Relaxed structures from a DFT study of a free-standing (011) film of 8 cation layers cut from polar orthorhombic (Pca21) HfO2; polar axis c, with 3 HF taken up on each face per 37 Å² cell

They can include metastable forms, forms that only their symmetry keeps from distorting, and reference structures, such as a clean host or a free molecule. Many lattices were held, and may come from another functional. Learned potentials proposed many of the starting structures, and made any amorphous part.

A film (6 F, 6 H, 16 Hf and 32 O atoms), relaxed in r2SCAN+rVV10:
60
Lattice="5.2247 0 0 0 7.1084 0 0 0 30.8" pbc="T T F"
H 4.484 5.368 7.015
F 5.06 3.775 7.153
O 4.246 6.298 7.249
H 3.259 6.381 7.262
F 1.703 6.776 7.408
H 3.414 1.732 7.78
O 3.989 1.656 8.553
Hf 0.3 0.039 8.795
O 1.372 1.814 8.837
Hf 0.147 3.381 9.075
F 3.454 4.403 9.159
O 0.863 5.219 9.3
O 3.983 6.876 10.301
Hf 2.78 1.649 10.469
O 1.351 0.107 10.656
Hf 2.43 5.386 10.715
O 4.5 2.722 10.81
O 1.748 3.368 10.933
O 3.823 5.057 12.194
Hf 5.019 6.993 12.299
O 3.253 1.021 12.426
O 1.215 5.39 12.417
Hf 0.169 3.524 12.527
O 0.708 1.543 12.929
O 4.05 3.286 14.032
Hf 2.459 1.707 14.243
O 1.46 3.57 14.182
Hf 2.803 5.172 14.161
O 4.522 6.413 14.212
O 1.89 6.859 14.697
O 3.785 1.507 15.805
O 1.183 1.782 15.974
Hf 5.05 3.366 15.999
O 3.327 4.616 16.046
Hf 0.147 7.057 16.01
O 0.734 5.092 16.43
O 4.011 6.831 17.554
Hf 2.758 1.596 17.734
O 1.379 0.002 17.779
Hf 2.43 5.268 17.827
O 4.495 2.799 17.859
O 1.836 3.305 18.209
O 3.833 5.057 19.329
Hf 5.049 6.915 19.437
O 3.297 0.998 19.618
O 1.209 5.327 19.581
Hf 0.125 3.474 19.701
O 0.729 1.49 20.027
O 3.867 3.208 21.061
Hf 2.773 4.983 21.248
O 1.382 3.509 21.34
Hf 2.421 1.76 21.376
O 4.533 6.246 21.352
F 1.907 6.834 21.617
H 4.596 6.784 22.153
F 3.693 1.233 22.847
H 0.098 1.736 23.099
O 1.075 1.658 23.183
F 2.964 4.932 23.159
H 1.255 0.927 23.785

A film (6 F, 6 H, 16 Hf and 32 O atoms), relaxed in r2SCAN+rVV10:
60
Lattice="5.2247 0 0 0 7.1084 0 0 0 30.8" pbc="T T F"
H 4.491 5.385 7.023
F 5.068 3.793 7.165
O 4.252 6.314 7.257
H 3.265 6.396 7.27
F 1.71 6.789 7.42
H 3.42 1.75 7.79
O 3.994 1.673 8.564
Hf 0.305 0.055 8.805
O 1.378 1.829 8.847
Hf 0.153 3.396 9.087
F 3.46 4.418 9.169
O 0.868 5.234 9.311
O 3.988 6.892 10.311
Hf 2.786 1.664 10.48
O 1.356 0.123 10.667
Hf 2.436 5.402 10.726
O 4.506 2.737 10.821
O 1.753 3.383 10.943
O 3.829 5.072 12.204
Hf 5.024 7.008 12.309
O 3.258 1.035 12.437
O 1.221 5.405 12.428
Hf 0.175 3.539 12.539
O 0.713 1.557 12.941
O 4.055 3.3 14.044
O 1.466 3.585 14.194
Hf 2.808 5.186 14.172
O 4.528 6.427 14.223
Hf 2.464 1.721 14.254
O 1.896 6.873 14.711
O 3.791 1.522 15.816
O 1.189 1.796 15.986
Hf 5.055 3.379 16.012
Hf 0.151 7.072 16.021
O 3.331 4.628 16.058
O 0.736 5.106 16.444
O 4.013 6.846 17.563
Hf 2.762 1.608 17.747
O 1.379 0.018 17.791
Hf 2.434 5.285 17.838
O 4.501 2.805 17.872
O 1.842 3.319 18.222
O 3.841 5.075 19.335
Hf 5.051 6.927 19.451
O 3.292 0.993 19.632
O 1.22 5.348 19.597
Hf 0.133 3.486 19.713
O 0.73 1.496 20.054
O 3.859 3.22 21.041
O 1.391 3.525 21.34
Hf 2.774 5.003 21.252
Hf 2.432 1.765 21.396
O 4.541 6.24 21.372
F 1.913 6.85 21.68
H 4.642 6.754 22.184
F 3.77 1.276 22.815
H 0.129 1.666 23.098
F 2.954 4.818 23.164
O 1.105 1.714 23.251
H 1.239 2.513 23.777

A film (6 F, 6 H, 16 Hf and 32 O atoms), relaxed in r2SCAN+rVV10:
60
Lattice="5.2247 0 0 0 7.1084 0 0 0 31.1" pbc="T T F"
H 1.129 5.763 7.001
O 1.439 6.632 7.309
H 2.419 6.562 7.411
F 0.159 3.748 7.458
F 4.057 6.587 7.759
H 3.431 1.833 8.112
O 3.966 1.813 8.915
Hf 0.189 0.046 9.108
O 1.358 1.734 9.113
Hf 0.199 3.406 9.387
F 3.548 4.496 9.482
O 0.913 5.288 9.557
O 3.968 6.93 10.62
Hf 2.766 1.676 10.783
O 1.333 0.135 11.007
Hf 2.424 5.432 11.016
O 4.492 2.752 11.141
O 1.721 3.409 11.148
O 3.811 5.099 12.504
Hf 5.026 7.03 12.622
O 3.259 1.057 12.748
O 1.206 5.396 12.719
Hf 0.149 3.553 12.838
O 0.714 1.584 13.245
O 4.046 3.323 14.346
O 1.458 3.603 14.498
Hf 2.798 5.204 14.471
O 4.525 6.441 14.53
Hf 2.458 1.742 14.559
O 1.885 6.892 15.001
O 3.788 1.54 16.119
O 1.184 1.813 16.291
Hf 5.053 3.4 16.312
Hf 0.148 7.089 16.326
O 3.329 4.65 16.359
O 0.737 5.124 16.745
O 4.015 6.863 17.869
Hf 2.761 1.628 18.049
O 1.384 0.033 18.093
Hf 2.434 5.299 18.141
O 4.498 2.833 18.172
O 1.84 3.337 18.524
O 3.837 5.088 19.643
Hf 5.053 6.946 19.753
O 3.302 1.03 19.932
O 1.213 5.358 19.896
Hf 0.129 3.506 20.016
O 0.734 1.521 20.34
O 3.871 3.24 21.375
Hf 2.777 5.015 21.562
Hf 2.426 1.792 21.691
O 1.386 3.54 21.654
O 4.537 6.277 21.667
F 1.912 6.866 21.934
H 4.596 6.818 22.466
F 3.704 1.262 23.155
H 0.109 1.77 23.415
O 1.085 1.691 23.501
F 2.968 4.962 23.473
H 1.263 0.957 24.099
